Relaxed structures from a DFT study of an adlayer of CN on Cu(111)

They can include metastable forms and reference structures, such as a clean host or a free molecule. Learned potentials proposed many of the starting structures, and made any amorphous part.

A slab (C9Cu64N9), relaxed in rev-vdW-DF2 with the first 32 atoms held:
82
Lattice="10.2041 0 0 -5.102 8.837 0 0 0 22.5" pbc="T T F"
Cu 1.276 0.736 6
Cu 3.826 0.736 6
Cu 6.378 0.736 6
Cu 8.929 0.736 6
Cu 0 2.946 6
Cu 2.551 2.946 6
Cu 5.102 2.946 6
Cu 7.653 2.946 6
Cu -1.276 5.155 6
Cu 1.275 5.155 6
Cu 3.826 5.155 6
Cu 6.378 5.155 6
Cu -2.551 7.364 6
Cu 0 7.364 6
Cu 2.551 7.364 6
Cu 5.102 7.364 6
Cu 0 0 8.083
Cu 2.551 0 8.083
Cu 5.102 0 8.083
Cu 7.653 0 8.083
Cu -1.276 2.209 8.083
Cu 1.275 2.209 8.083
Cu 3.826 2.209 8.083
Cu 6.378 2.209 8.083
Cu -2.551 4.418 8.083
Cu 0 4.418 8.083
Cu 2.551 4.418 8.083
Cu 5.102 4.418 8.083
Cu -3.827 6.628 8.083
Cu -1.276 6.628 8.083
Cu 1.276 6.628 8.083
Cu 3.826 6.628 8.083
Cu 0.025 1.499 10.088
Cu 7.622 1.485 10.106
Cu -1.287 3.712 10.126
Cu -3.819 8.092 10.13
Cu 1.231 8.084 10.139
Cu 3.809 8.091 10.101
Cu 2.582 1.523 10.167
Cu 5.087 1.478 10.21
Cu 1.328 3.705 10.172
Cu 6.316 3.698 10.179
Cu -2.567 5.893 10.2
Cu -0.016 5.853 10.185
Cu 2.542 5.893 10.207
Cu 5.072 5.855 10.181
Cu -1.332 8.122 10.186
Cu 3.808 3.686 10.299
Cu 1.289 0.748 12.101
Cu 9.041 0.825 12.052
Cu 7.642 2.937 12.098
Cu 0.001 2.981 12.1
Cu 5.057 7.393 12.1
Cu 6.388 0.709 12.225
Cu -0.076 7.341 12.158
Cu 2.516 7.407 12.234
Cu 3.789 0.717 12.366
Cu 5.081 2.882 12.424
Cu 6.301 5.128 12.374
Cu 1.227 5.174 12.377
Cu 3.744 5.188 12.421
Cu -2.632 7.361 12.447
Cu -1.329 5.114 12.467
Cu 2.464 2.917 12.773
C 7.87 0.152 13.524
C 7.48 4.049 13.701
C -1.109 6.742 13.729
C 5.99 6.688 13.685
C 2.274 1.009 13.768
C 5.238 1.202 13.761
C 0.715 3.734 13.757
C 2.377 6.189 13.781
C 3.975 3.79 13.876
N 8.656 0.6 14.295
N 7.472 3.755 14.844
N 5.66 6.856 14.806
N 2.072 0.793 14.909
N 5.327 0.977 14.914
N 0.429 3.625 14.897
N 2.227 6.347 14.937
N -0.982 6.835 14.899
N 4.218 3.922 15.021

A slab (C9Cu64N9), relaxed in rev-vdW-DF2 with the first 32 atoms held:
82
Lattice="10.2041 0 0 -5.102 8.837 0 0 0 22.5" pbc="T T F"
Cu 1.276 0.736 6
Cu 3.826 0.736 6
Cu 6.378 0.736 6
Cu 8.929 0.736 6
Cu 0 2.946 6
Cu 2.551 2.946 6
Cu 5.102 2.946 6
Cu 7.653 2.946 6
Cu -1.276 5.155 6
Cu 1.275 5.155 6
Cu 3.826 5.155 6
Cu 6.378 5.155 6
Cu -2.551 7.364 6
Cu 0 7.364 6
Cu 2.551 7.364 6
Cu 5.102 7.364 6
Cu 0 0 8.083
Cu 2.551 0 8.083
Cu 5.102 0 8.083
Cu 7.653 0 8.083
Cu -1.276 2.209 8.083
Cu 1.275 2.209 8.083
Cu 3.826 2.209 8.083
Cu 6.378 2.209 8.083
Cu -2.551 4.418 8.083
Cu 0 4.418 8.083
Cu 2.551 4.418 8.083
Cu 5.102 4.418 8.083
Cu -3.827 6.628 8.083
Cu -1.276 6.628 8.083
Cu 1.276 6.628 8.083
Cu 3.826 6.628 8.083
Cu 0.02 1.488 10.088
Cu 7.623 1.477 10.103
Cu -1.292 3.719 10.117
Cu -3.819 8.094 10.13
Cu 1.23 8.075 10.149
Cu 3.812 8.081 10.112
Cu 2.58 1.527 10.166
Cu 5.09 1.474 10.21
Cu 1.318 3.709 10.165
Cu 6.323 3.703 10.168
Cu -2.572 5.92 10.217
Cu -0.016 5.856 10.19
Cu 2.54 5.888 10.217
Cu 5.074 5.862 10.185
Cu -1.323 8.117 10.174
Cu 3.818 3.692 10.28
Cu 1.277 0.765 12.104
Cu 9.033 0.808 12.056
Cu 7.638 2.922 12.083
Cu -0.02 2.975 12.084
Cu 5.084 7.389 12.117
Cu 6.394 0.691 12.23
Cu -0.101 7.33 12.172
Cu 2.514 7.389 12.25
Cu 3.788 0.716 12.328
Cu 5.089 2.867 12.404
Cu -1.359 5.126 12.4
Cu 6.32 5.131 12.356
Cu 1.199 5.177 12.415
Cu 3.771 5.214 12.448
Cu 2.496 2.974 12.5
Cu -2.653 7.418 12.748
C 7.878 0.121 13.534
C 0.865 3.577 13.713
C 7.471 4.025 13.685
C 5.867 6.576 13.741
C 2.313 0.488 13.753
C 5.207 1.146 13.752
C 3.918 3.713 13.82
C 2.379 6.164 13.798
C -1.011 6.588 13.771
N 8.659 0.563 14.314
N 0.534 3.41 14.833
N 7.506 3.712 14.822
N 2.067 0.696 14.888
N 5.333 0.916 14.9
N -0.907 6.678 14.943
N 5.559 6.651 14.878
N 4.094 3.757 14.983
N 2.224 6.29 14.958

A slab (C9Cu64N9), relaxed in rev-vdW-DF2 with the first 32 atoms held:
82
Lattice="10.2041 0 0 -5.102 8.837 0 0 0 22.5" pbc="T T F"
Cu 1.276 0.736 6
Cu 3.826 0.736 6
Cu 6.378 0.736 6
Cu 8.929 0.736 6
Cu 0 2.946 6
Cu 2.551 2.946 6
Cu 5.102 2.946 6
Cu 7.653 2.946 6
Cu -1.276 5.155 6
Cu 1.275 5.155 6
Cu 3.826 5.155 6
Cu 6.378 5.155 6
Cu -2.551 7.364 6
Cu 0 7.364 6
Cu 2.551 7.364 6
Cu 5.102 7.364 6
Cu 0 0 8.083
Cu 2.551 0 8.083
Cu 5.102 0 8.083
Cu 7.653 0 8.083
Cu -1.276 2.209 8.083
Cu 1.275 2.209 8.083
Cu 3.826 2.209 8.083
Cu 6.378 2.209 8.083
Cu -2.551 4.418 8.083
Cu 0 4.418 8.083
Cu 2.551 4.418 8.083
Cu 5.102 4.418 8.083
Cu -3.827 6.628 8.083
Cu -1.276 6.628 8.083
Cu 1.276 6.628 8.083
Cu 3.826 6.628 8.083
Cu 5.071 1.433 10.112
Cu 7.669 1.437 10.117
Cu -1.237 3.686 10.117
Cu 3.762 3.687 10.115
Cu 6.369 3.687 10.062
Cu -2.532 5.938 10.112
Cu 5.065 5.944 10.114
Cu 0.014 1.465 10.208
Cu 2.517 1.463 10.216
Cu 0.02 5.913 10.178
Cu 2.51 5.915 10.176
Cu -3.835 8.135 10.216
Cu 1.267 8.072 10.178
Cu 1.262 3.69 10.263
Cu -1.283 8.105 10.26
Cu 3.812 8.109 10.263
Cu 5.123 2.971 12.029
Cu 7.593 2.98 12.034
Cu 6.366 5.125 12.029
Cu 6.362 0.75 12.126
Cu -1.295 5.162 12.127
Cu 3.821 5.157 12.117
Cu 3.835 0.773 12.373
Cu 8.898 0.776 12.365
Cu -0.049 2.952 12.365
Cu 2.572 2.954 12.371
Cu 1.263 5.153 12.427
Cu -2.579 7.339 12.373
Cu 5.105 7.341 12.37
Cu -0.021 7.376 12.432
Cu 2.547 7.377 12.428
Cu 1.262 0.744 12.849
C 4.208 2.444 13.646
C 8.541 2.432 13.634
C 6.372 6.179 13.646
C -0.283 5.748 13.713
C 2.803 5.746 13.704
C 1.257 8.418 13.713
C 1.261 2.61 13.869
C 4.748 8.647 13.868
C -2.227 8.65 13.866
N 4.618 2.69 14.725
N 8.075 2.702 14.686
N 6.357 5.703 14.727
N -0.49 5.606 14.866
N 3.036 5.609 14.853
N 1.278 8.668 14.866
N 1.257 2.795 15.033
N -2.073 8.562 15.032
N 4.585 8.558 15.031

A slab (C10Cu64N10), relaxed in rev-vdW-DF2 with the first 32 atoms held:
84
Lattice="10.2041 0 0 -5.102 8.837 0 0 0 22.5" pbc="T T F"
Cu 1.276 0.736 6
Cu 3.826 0.736 6
Cu 6.378 0.736 6
Cu 8.929 0.736 6
Cu 0 2.946 6
Cu 2.551 2.946 6
Cu 5.102 2.946 6
Cu 7.653 2.946 6
Cu -1.276 5.155 6
Cu 1.275 5.155 6
Cu 3.826 5.155 6
Cu 6.378 5.155 6
Cu -2.551 7.364 6
Cu 0 7.364 6
Cu 2.551 7.364 6
Cu 5.102 7.364 6
Cu 0 0 8.083
Cu 2.551 0 8.083
Cu 5.102 0 8.083
Cu 7.653 0 8.083
Cu -1.276 2.209 8.083
Cu 1.275 2.209 8.083
Cu 3.826 2.209 8.083
Cu 6.378 2.209 8.083
Cu -2.551 4.418 8.083
Cu 0 4.418 8.083
Cu 2.551 4.418 8.083
Cu 5.102 4.418 8.083
Cu -3.827 6.628 8.083
Cu -1.276 6.628 8.083
Cu 1.276 6.628 8.083
Cu 3.826 6.628 8.083
Cu 7.636 1.495 10.142
Cu 1.265 3.679 10.14
Cu 3.811 3.68 10.146
Cu -0.036 5.888 10.138
Cu 2.541 5.9 10.14
Cu 5.107 5.888 10.145
Cu 1.253 8.121 10.123
Cu 3.825 8.117 10.117
Cu 0.012 1.48 10.214
Cu 2.537 1.453 10.233
Cu 5.06 1.482 10.217
Cu -1.284 3.689 10.154
Cu 6.354 3.693 10.158
Cu -2.569 5.898 10.207
Cu -3.821 8.135 10.156
Cu -1.314 8.133 10.155
Cu -0.023 7.391 12.098
Cu 5.085 7.406 12.105
Cu 8.925 0.761 12.245
Cu 7.634 2.91 12.159
Cu 2.527 2.999 12.161
Cu 1.262 5.196 12.205
Cu 3.795 5.192 12.211
Cu 2.531 7.39 12.184
Cu 6.34 0.766 12.251
Cu -0.013 2.975 12.289
Cu 5.072 2.974 12.303
Cu -2.572 7.411 12.302
Cu -1.304 5.223 12.374
Cu 6.354 5.231 12.386
Cu 1.252 0.728 12.588
Cu 3.815 0.717 12.605
C 2.528 5.959 13.621
C 2.534 8.824 13.617
C 7.626 4.336 13.656
C 0.151 4.463 13.687
C 4.907 4.461 13.703
C -4.039 7.555 13.721
C -1.097 7.632 13.713
C -0.258 1.604 13.766
C 5.318 1.607 13.785
C 2.532 1.764 13.779
N 7.634 3.393 14.375
N 2.53 2.666 14.544
N 0.04 4.63 14.846
N 2.522 5.978 14.796
N 2.533 8.765 14.792
N -0.212 1.538 14.938
N 5.008 4.636 14.861
N -4.201 7.494 14.887
N -0.919 7.476 14.868
N 5.286 1.547 14.958

A slab (C10Cu64N10), relaxed in rev-vdW-DF2 with the first 32 atoms held:
84
Lattice="10.2041 0 0 -5.102 8.837 0 0 0 22.5" pbc="T T F"
Cu 1.276 0.736 6
Cu 3.826 0.736 6
Cu 6.378 0.736 6
Cu 8.929 0.736 6
Cu 0 2.946 6
Cu 2.551 2.946 6
Cu 5.102 2.946 6
Cu 7.653 2.946 6
Cu -1.276 5.155 6
Cu 1.275 5.155 6
Cu 3.826 5.155 6
Cu 6.378 5.155 6
Cu -2.551 7.364 6
Cu 0 7.364 6
Cu 2.551 7.364 6
Cu 5.102 7.364 6
Cu 0 0 8.083
Cu 2.551 0 8.083
Cu 5.102 0 8.083
Cu 7.653 0 8.083
Cu -1.276 2.209 8.083
Cu 1.275 2.209 8.083
Cu 3.826 2.209 8.083
Cu 6.378 2.209 8.083
Cu -2.551 4.418 8.083
Cu 0 4.418 8.083
Cu 2.551 4.418 8.083
Cu 5.102 4.418 8.083
Cu -3.827 6.628 8.083
Cu -1.276 6.628 8.083
Cu 1.276 6.628 8.083
Cu 3.826 6.628 8.083
Cu 7.637 1.494 10.143
Cu 1.266 3.678 10.141
Cu 3.812 3.68 10.146
Cu -0.036 5.887 10.138
Cu 2.542 5.899 10.14
Cu 5.107 5.887 10.145
Cu 1.253 8.121 10.123
Cu 3.825 8.117 10.117
Cu 0.012 1.479 10.214
Cu 2.537 1.453 10.233
Cu 5.06 1.481 10.217
Cu -1.283 3.688 10.154
Cu 6.354 3.692 10.159
Cu -2.569 5.897 10.207
Cu -3.82 8.134 10.155
Cu -1.313 8.133 10.155
Cu -0.023 7.391 12.098
Cu 5.086 7.406 12.103
Cu 8.926 0.76 12.245
Cu 7.636 2.909 12.159
Cu 2.528 2.999 12.161
Cu 1.263 5.195 12.205
Cu 3.796 5.192 12.212
Cu 2.532 7.389 12.185
Cu 6.341 0.765 12.252
Cu -0.012 2.973 12.289
Cu 5.074 2.972 12.305
Cu -2.571 7.41 12.3
Cu -1.303 5.222 12.374
Cu 6.354 5.231 12.388
Cu 1.254 0.726 12.588
Cu 3.816 0.714 12.609
C 2.528 5.958 13.622
C 2.536 8.824 13.618
C 7.627 4.335 13.656
C 0.15 4.462 13.686
C 4.907 4.459 13.705
C -4.04 7.551 13.72
C -1.095 7.631 13.713
C -0.256 1.602 13.767
C 5.319 1.605 13.787
C 2.533 1.762 13.779
N 7.634 3.392 14.374
N 2.53 2.668 14.54
N 0.041 4.625 14.846
N 2.522 5.975 14.797
N 2.535 8.762 14.793
N -0.21 1.536 14.939
N 5.007 4.632 14.864
N -4.195 7.493 14.886
N -0.921 7.47 14.868
N 5.287 1.544 14.96

A slab (C10Cu64N10), relaxed in rev-vdW-DF2 with the first 32 atoms held:
84
Lattice="10.2041 0 0 -5.102 8.837 0 0 0 22.5" pbc="T T F"
Cu 1.276 0.736 6
Cu 3.826 0.736 6
Cu 6.378 0.736 6
Cu 8.929 0.736 6
Cu 0 2.946 6
Cu 2.551 2.946 6
Cu 5.102 2.946 6
Cu 7.653 2.946 6
Cu -1.276 5.155 6
Cu 1.275 5.155 6
Cu 3.826 5.155 6
Cu 6.378 5.155 6
Cu -2.551 7.364 6
Cu 0 7.364 6
Cu 2.551 7.364 6
Cu 5.102 7.364 6
Cu 0 0 8.083
Cu 2.551 0 8.083
Cu 5.102 0 8.083
Cu 7.653 0 8.083
Cu -1.276 2.209 8.083
Cu 1.275 2.209 8.083
Cu 3.826 2.209 8.083
Cu 6.378 2.209 8.083
Cu -2.551 4.418 8.083
Cu 0 4.418 8.083
Cu 2.551 4.418 8.083
Cu 5.102 4.418 8.083
Cu -3.827 6.628 8.083
Cu -1.276 6.628 8.083
Cu 1.276 6.628 8.083
Cu 3.826 6.628 8.083
Cu 0.005 1.489 10.148
Cu 5.079 1.486 10.147
Cu 7.648 1.501 10.117
Cu 2.539 5.878 10.148
Cu 1.248 8.09 10.117
Cu 3.857 8.083 10.134
Cu 2.54 1.494 10.207
Cu -1.261 3.716 10.155
Cu 1.288 3.674 10.219
Cu 3.802 3.681 10.207
Cu 6.337 3.713 10.159
Cu -2.577 5.906 10.204
Cu -0.022 5.862 10.155
Cu 5.097 5.882 10.174
Cu -3.821 8.109 10.174
Cu -1.323 8.119 10.159
Cu 7.642 3.017 12.113
Cu -0.068 7.337 12.114
Cu 6.361 0.745 12.157
Cu 8.925 0.738 12.158
Cu 5.213 7.299 12.188
Cu 2.547 7.365 12.158
Cu 1.263 0.726 12.259
Cu 3.823 0.719 12.263
Cu -0.021 2.936 12.299
Cu 5.115 2.955 12.263
Cu 1.273 5.176 12.299
Cu 3.83 5.17 12.259
Cu -1.347 5.195 12.364
Cu 2.534 2.954 12.786
C 7.644 0.004 13.566
C -0.218 1.373 13.694
C 5.289 1.359 13.695
C 7.852 4.038 13.727
C 2.528 6.128 13.694
C -0.847 6.644 13.728
C 2.544 1.202 13.81
C 4.058 3.82 13.81
C 0.942 3.874 13.827
C 5.646 7.048 13.988
N 7.612 0.021 14.739
N 2.529 0.684 14.87
N -0.192 1.301 14.865
N 5.275 1.369 14.868
N 0.638 4.049 14.949
N 4.497 4.09 14.871
N 7.513 4.12 14.854
N 2.607 6.141 14.864
N -1.089 6.894 14.855
N 6.011 6.835 15.097
Cu 5.992 4.922 15.608
Cu -2.546 7.81 15.607

A slab (C12Cu64N12), relaxed in rev-vdW-DF2 with the first 32 atoms held:
88
Lattice="10.2041 0 0 -5.102 8.837 0 0 0 22.5" pbc="T T F"
Cu 1.276 0.736 6
Cu 3.826 0.736 6
Cu 6.378 0.736 6
Cu 8.929 0.736 6
Cu 0 2.946 6
Cu 2.551 2.946 6
Cu 5.102 2.946 6
Cu 7.653 2.946 6
Cu -1.276 5.155 6
Cu 1.275 5.155 6
Cu 3.826 5.155 6
Cu 6.378 5.155 6
Cu -2.551 7.364 6
Cu 0 7.364 6
Cu 2.551 7.364 6
Cu 5.102 7.364 6
Cu 0 0 8.083
Cu 2.551 0 8.083
Cu 5.102 0 8.083
Cu 7.653 0 8.083
Cu -1.276 2.209 8.083
Cu 1.275 2.209 8.083
Cu 3.826 2.209 8.083
Cu 6.378 2.209 8.083
Cu -2.551 4.418 8.083
Cu 0 4.418 8.083
Cu 2.551 4.418 8.083
Cu 5.102 4.418 8.083
Cu -3.827 6.628 8.083
Cu -1.276 6.628 8.083
Cu 1.276 6.628 8.083
Cu 3.826 6.628 8.083
Cu -0.021 1.485 10.144
Cu 2.534 1.485 10.149
Cu 5.081 1.485 10.145
Cu 7.636 1.485 10.149
Cu -1.295 3.691 10.149
Cu 3.807 3.691 10.149
Cu -2.572 5.904 10.145
Cu -0.018 5.904 10.149
Cu 2.53 5.903 10.144
Cu 5.085 5.904 10.149
Cu -3.846 8.109 10.149
Cu 1.256 8.109 10.149
Cu 1.254 3.694 10.187
Cu 6.356 3.695 10.188
Cu -1.297 8.113 10.187
Cu 3.805 8.113 10.187
Cu 1.247 0.753 12.156
Cu 6.349 0.753 12.156
Cu -1.304 5.171 12.156
Cu 3.797 5.172 12.156
Cu 3.798 0.746 12.291
Cu 8.9 0.746 12.29
Cu -0.021 2.966 12.29
Cu 2.517 2.966 12.293
Cu 5.081 2.967 12.291
Cu 7.62 2.965 12.293
Cu 1.246 5.165 12.29
Cu 6.349 5.165 12.291
Cu -2.572 7.385 12.291
Cu -0.034 7.384 12.293
Cu 2.53 7.386 12.29
Cu 5.068 7.384 12.294
C 3.802 2.225 13.676
C 8.905 2.224 13.675
C 1.25 3.7 13.698
C 6.352 3.698 13.698
C 1.251 6.642 13.675
C 6.353 6.643 13.676
C -1.302 8.117 13.699
C 3.799 8.118 13.698
C 1.253 0.752 14.031
C 6.355 0.751 14.031
C -1.298 5.17 14.031
C 3.806 5.17 14.031
N 1.258 6.643 14.85
N 3.807 2.225 14.851
N 8.911 2.224 14.851
N 1.253 3.698 14.872
N 6.358 3.697 14.873
N 6.358 6.644 14.851
N -1.293 8.115 14.874
N 3.806 8.117 14.873
N 1.26 0.75 15.198
N 6.36 0.751 15.198
N -1.294 5.17 15.198
N 3.811 5.168 15.198

A slab (C12Cu64N12), relaxed in rev-vdW-DF2 with the first 32 atoms held:
88
Lattice="10.2041 0 0 -5.102 8.837 0 0 0 22.5" pbc="T T F"
Cu 1.276 0.736 6
Cu 3.826 0.736 6
Cu 6.378 0.736 6
Cu 8.929 0.736 6
Cu 0 2.946 6
Cu 2.551 2.946 6
Cu 5.102 2.946 6
Cu 7.653 2.946 6
Cu -1.276 5.155 6
Cu 1.275 5.155 6
Cu 3.826 5.155 6
Cu 6.378 5.155 6
Cu -2.551 7.364 6
Cu 0 7.364 6
Cu 2.551 7.364 6
Cu 5.102 7.364 6
Cu 0 0 8.083
Cu 2.551 0 8.083
Cu 5.102 0 8.083
Cu 7.653 0 8.083
Cu -1.276 2.209 8.083
Cu 1.275 2.209 8.083
Cu 3.826 2.209 8.083
Cu 6.378 2.209 8.083
Cu -2.551 4.418 8.083
Cu 0 4.418 8.083
Cu 2.551 4.418 8.083
Cu 5.102 4.418 8.083
Cu -3.827 6.628 8.083
Cu -1.276 6.628 8.083
Cu 1.276 6.628 8.083
Cu 3.826 6.628 8.083
Cu -0.019 1.481 10.147
Cu 2.555 1.478 10.131
Cu 1.271 3.701 10.137
Cu -0.014 5.887 10.132
Cu -3.845 8.094 10.133
Cu -1.278 8.097 10.134
Cu 1.282 8.127 10.133
Cu 3.794 8.112 10.147
Cu 5.111 1.5 10.242
Cu 7.631 1.489 10.159
Cu -1.312 3.697 10.15
Cu 3.846 3.687 10.162
Cu 6.327 3.715 10.21
Cu -2.586 5.88 10.215
Cu 2.553 5.907 10.207
Cu 5.088 5.875 10.16
Cu 2.56 2.956 12.125
Cu 0.002 7.396 12.103
Cu 5.039 7.355 12.104
Cu 1.23 0.75 12.181
Cu 8.91 0.77 12.234
Cu -0.034 2.965 12.212
Cu 7.59 2.988 12.17
Cu -2.546 7.374 12.248
Cu 3.836 0.726 12.251
Cu 6.445 0.7 12.33
Cu 1.274 5.123 12.251
Cu 3.838 5.124 12.289
Cu -1.308 5.161 12.298
Cu 5.06 2.89 12.677
Cu 6.349 5.215 12.681
N 1.172 6.757 13.432
C 2.468 0.048 13.624
C 0.04 1.514 13.645
C -0.08 4.271 13.712
C 4.864 6.282 13.738
C 7.812 0.354 13.809
C 5.09 1.059 13.808
C 6.615 3.532 13.848
C 3.355 3.696 13.76
C -2.283 6.111 13.814
C 1.617 6.631 14.522
N 2.36 0.123 14.791
N 0.046 1.55 14.819
N 4.552 6.56 14.841
N 7.049 3.281 14.915
N 3.172 3.711 14.923
N 0.13 4.367 14.863
N 2.828 8.808 14.909
N 5.089 0.902 14.972
N -2.211 6.172 14.984
Cu 2.913 7.099 15.851
N 2.713 6.067 17.422
C 2.447 5.076 17.974
C 2.129 3.918 18.623
N 1.859 2.94 19.197

A slab (C12Cu64N12), relaxed in rev-vdW-DF2 with the first 32 atoms held:
88
Lattice="10.2041 0 0 -5.102 8.837 0 0 0 22.5" pbc="T T F"
Cu 1.276 0.736 6
Cu 3.826 0.736 6
Cu 6.378 0.736 6
Cu 8.929 0.736 6
Cu 0 2.946 6
Cu 2.551 2.946 6
Cu 5.102 2.946 6
Cu 7.653 2.946 6
Cu -1.276 5.155 6
Cu 1.275 5.155 6
Cu 3.826 5.155 6
Cu 6.378 5.155 6
Cu -2.551 7.364 6
Cu 0 7.364 6
Cu 2.551 7.364 6
Cu 5.102 7.364 6
Cu 0 0 8.083
Cu 2.551 0 8.083
Cu 5.102 0 8.083
Cu 7.653 0 8.083
Cu -1.276 2.209 8.083
Cu 1.275 2.209 8.083
Cu 3.826 2.209 8.083
Cu 6.378 2.209 8.083
Cu -2.551 4.418 8.083
Cu 0 4.418 8.083
Cu 2.551 4.418 8.083
Cu 5.102 4.418 8.083
Cu -3.827 6.628 8.083
Cu -1.276 6.628 8.083
Cu 1.276 6.628 8.083
Cu 3.826 6.628 8.083
Cu 0.001 1.477 10.12
Cu 2.563 1.49 10.144
Cu 5.059 1.498 10.143
Cu 7.635 1.495 10.123
Cu -2.55 5.896 10.12
Cu 0.012 5.908 10.144
Cu 2.508 5.917 10.143
Cu 5.084 5.913 10.123
Cu 1.264 3.625 10.228
Cu -1.261 3.669 10.162
Cu 3.773 3.728 10.198
Cu 6.354 3.675 10.171
Cu -1.287 8.044 10.228
Cu -3.812 8.087 10.163
Cu 1.222 8.146 10.198
Cu 3.803 8.094 10.172
Cu 1.289 0.776 12.119
Cu 8.926 0.79 12.095
Cu -1.262 5.194 12.119
Cu 6.375 5.209 12.095
Cu 3.797 0.635 12.151
Cu 6.333 0.906 12.231
Cu 1.246 5.053 12.151
Cu 3.782 5.325 12.231
Cu 7.745 3.039 12.299
Cu 4.932 3.063 12.277
Cu 2.381 7.482 12.277
Cu 5.194 7.458 12.299
Cu -0.003 2.818 12.936
Cu 2.509 2.809 12.929
Cu -2.554 7.237 12.935
Cu -0.042 7.228 12.928
C 6.308 2.484 13.591
C 3.757 6.903 13.591
C -1.386 4.12 13.745
C -3.937 8.538 13.745
C 3.893 4.096 13.762
C 1.342 8.514 13.762
C 3.601 1.331 13.91
C 9.063 1.364 13.91
C 1.049 5.749 13.91
C 6.512 5.783 13.909
C 1.25 2.795 14.46
C -1.301 7.214 14.459
N 6.394 2.689 14.746
N 3.843 7.107 14.746
N 3.85 4.19 14.933
N -1.358 4.278 14.91
N 1.299 8.609 14.933
N -3.909 8.697 14.91
N 8.83 1.139 15.034
N 3.856 1.194 15.046
N 1.305 5.613 15.045
N 6.279 5.557 15.034
N 1.23 2.749 15.63
N -1.321 7.168 15.628

A slab (C13Cu64N13), relaxed in rev-vdW-DF2 with the first 32 atoms held:
90
Lattice="10.2041 0 0 -5.102 8.837 0 0 0 22.5" pbc="T T F"
Cu 1.276 0.736 6
Cu 3.826 0.736 6
Cu 6.378 0.736 6
Cu 8.929 0.736 6
Cu 0 2.946 6
Cu 2.551 2.946 6
Cu 5.102 2.946 6
Cu 7.653 2.946 6
Cu -1.276 5.155 6
Cu 1.275 5.155 6
Cu 3.826 5.155 6
Cu 6.378 5.155 6
Cu -2.551 7.364 6
Cu 0 7.364 6
Cu 2.551 7.364 6
Cu 5.102 7.364 6
Cu 0 0 8.083
Cu 2.551 0 8.083
Cu 5.102 0 8.083
Cu 7.653 0 8.083
Cu -1.276 2.209 8.083
Cu 1.275 2.209 8.083
Cu 3.826 2.209 8.083
Cu 6.378 2.209 8.083
Cu -2.551 4.418 8.083
Cu 0 4.418 8.083
Cu 2.551 4.418 8.083
Cu 5.102 4.418 8.083
Cu -3.827 6.628 8.083
Cu -1.276 6.628 8.083
Cu 1.276 6.628 8.083
Cu 3.826 6.628 8.083
Cu -0.028 1.407 10.137
Cu 5.031 1.529 10.136
Cu 7.61 1.515 10.132
Cu -1.301 3.651 10.132
Cu 3.778 3.716 10.14
Cu 6.404 3.701 10.134
Cu -2.498 5.923 10.136
Cu 0.03 5.915 10.146
Cu 3.804 8.058 10.14
Cu 2.498 1.475 10.2
Cu 1.237 3.685 10.159
Cu 2.539 5.894 10.221
Cu 5.103 5.873 10.162
Cu -3.822 8.074 10.2
Cu -1.274 8.142 10.199
Cu 1.274 8.134 10.165
Cu 8.725 0.695 12.154
Cu 6.212 0.891 12.165
Cu -0.077 2.763 12.158
Cu 2.528 2.955 12.241
Cu 5.128 3.135 12.158
Cu -1.167 5.037 12.162
Cu 6.554 5.217 12.163
Cu -0.022 7.377 12.247
Cu 5.082 7.373 12.248
Cu 1.203 0.668 12.402
Cu 3.764 0.833 12.41
Cu 7.631 2.955 12.441
Cu 1.291 5.081 12.406
Cu 3.856 5.239 12.405
Cu -2.478 7.369 12.409
Cu 2.441 7.378 12.405
C 7.338 0.217 13.62
C -0.35 1.329 13.628
C 5.118 1.853 13.641
C -0.063 4.065 13.622
C 5.403 4.578 13.617
C -2.272 5.69 13.642
C 2.376 1.656 13.763
C 2.681 4.252 13.762
C 1.018 6.581 13.765
C 3.874 6.872 13.767
C -3.913 7.875 13.767
C -1.062 8.168 13.768
C 7.632 2.954 14.395
N 7.091 0.26 14.769
N -0.509 1.138 14.777
N 5.03 2.069 14.793
N 0.029 3.837 14.772
N 5.571 4.773 14.765
N -2.036 5.655 14.793
N 2.216 1.625 14.924
N 2.836 4.288 14.923
N 0.988 6.446 14.928
N 3.773 6.955 14.931
N -3.814 7.792 14.931
N -1.028 8.306 14.93
N 7.632 2.954 15.571
